Relaxed structures: In0.1875Al0.75Ga0.0625As/In0.125Ga0.875As0.8125P0.1875 on GaAs(001)

Each layer is strained to the substrate's lattice, and an alloy is one quasirandom cell.

A superlattice of the two layers (Al18As43Ga22In8P5), relaxed in r2SCAN:
96
Lattice="7.9917 0 0 0 7.9917 0 0 0 34.509" pbc="T T T"
Al 3.977 4.053 0.748
Ga 0.037 4.017 0.78
Al 3.983 7.922 0.764
In 0.011 7.965 0.804
As 2.029 4.019 2.213
As 5.979 4.003 2.166
As 2.108 7.973 2.316
As 5.884 7.98 2.295
Al 5.954 2.03 3.644
Al 2.039 2.028 3.653
Al 2.026 5.966 3.671
Al 5.962 5.956 3.659
As 0 2.094 5.007
As 0.005 5.894 5.008
As 3.997 2.006 5.137
As 3.985 5.978 5.12
Al 0.019 4.002 6.533
Al 3.98 4.004 6.547
In 0.019 7.984 6.537
Al 3.975 7.975 6.55
As 5.99 4.091 7.908
As 2.007 3.992 7.998
As 5.897 7.892 8.02
As 2.091 0.001 8.111
Al 2.028 2.03 9.48
In 5.957 2.03 9.475
Al 2.024 5.959 9.477
Al 5.961 5.955 9.474
As 7.986 5.895 10.847
As 0.091 2.087 10.934
As 3.894 2.001 11.04
As 3.994 5.98 10.952
Ga 0.007 4.009 12.41
Al 3.984 4.008 12.402
In 0.008 7.966 12.414
Al 3.978 7.972 12.414
As 2.012 4.007 13.831
As 5.974 3.994 13.829
As 5.89 0.002 13.928
As 2.094 7.989 13.951
Al 2.019 2.04 15.298
Al 5.961 2.024 15.306
Al 2.022 5.961 15.28
Al 5.951 5.969 15.292
As 0.007 5.912 16.617
As 0 2.091 16.672
As 3.968 5.982 16.742
As 3.984 2.011 16.77
Ga 0.015 4.034 18.155
Ga 3.982 4.013 18.181
In 0.062 7.969 18.181
Ga 3.932 7.976 18.182
As 1.999 4.009 19.617
As 5.996 4.103 19.551
As 5.896 7.889 19.594
P 2.097 7.984 19.683
Ga 2.023 1.968 21.006
Ga 2.057 6.028 21.046
In 5.99 2.005 21.051
Ga 5.933 5.997 21.095
As 0.015 6.015 22.44
As 0.114 1.983 22.519
As 3.897 1.996 22.54
P 3.979 5.999 22.464
Ga 3.973 4.058 23.833
Ga 0.029 4.017 23.867
Ga 3.939 7.936 23.88
Ga 0.062 7.977 23.916
As 5.976 4.004 25.243
As 2.021 4.019 25.272
P 2.007 7.975 25.28
As 5.989 7.986 25.259
Ga 2.019 1.963 26.626
Ga 2.01 6.036 26.632
Ga 5.972 2.001 26.672
Ga 5.978 5.994 26.678
As 0.015 2.066 28.038
As 0.025 5.934 28.016
As 3.978 1.969 28.107
As 3.964 6.025 28.083
Ga 0.039 4.021 29.502
Ga 3.966 4.011 29.458
In 0.062 7.976 29.588
Ga 3.938 7.976 29.572
As 5.972 4.093 30.838
As 2.034 4.001 30.951
As 5.894 7.891 30.996
P 2.105 7.987 31.079
Ga 2.053 1.987 32.38
In 5.961 2.044 32.406
Ga 5.916 5.946 32.432
Ga 2.08 6.003 32.407
As 0.007 5.906 33.743
As 0.11 2.081 33.832
P 3.99 5.979 33.856
As 3.902 1.996 33.958
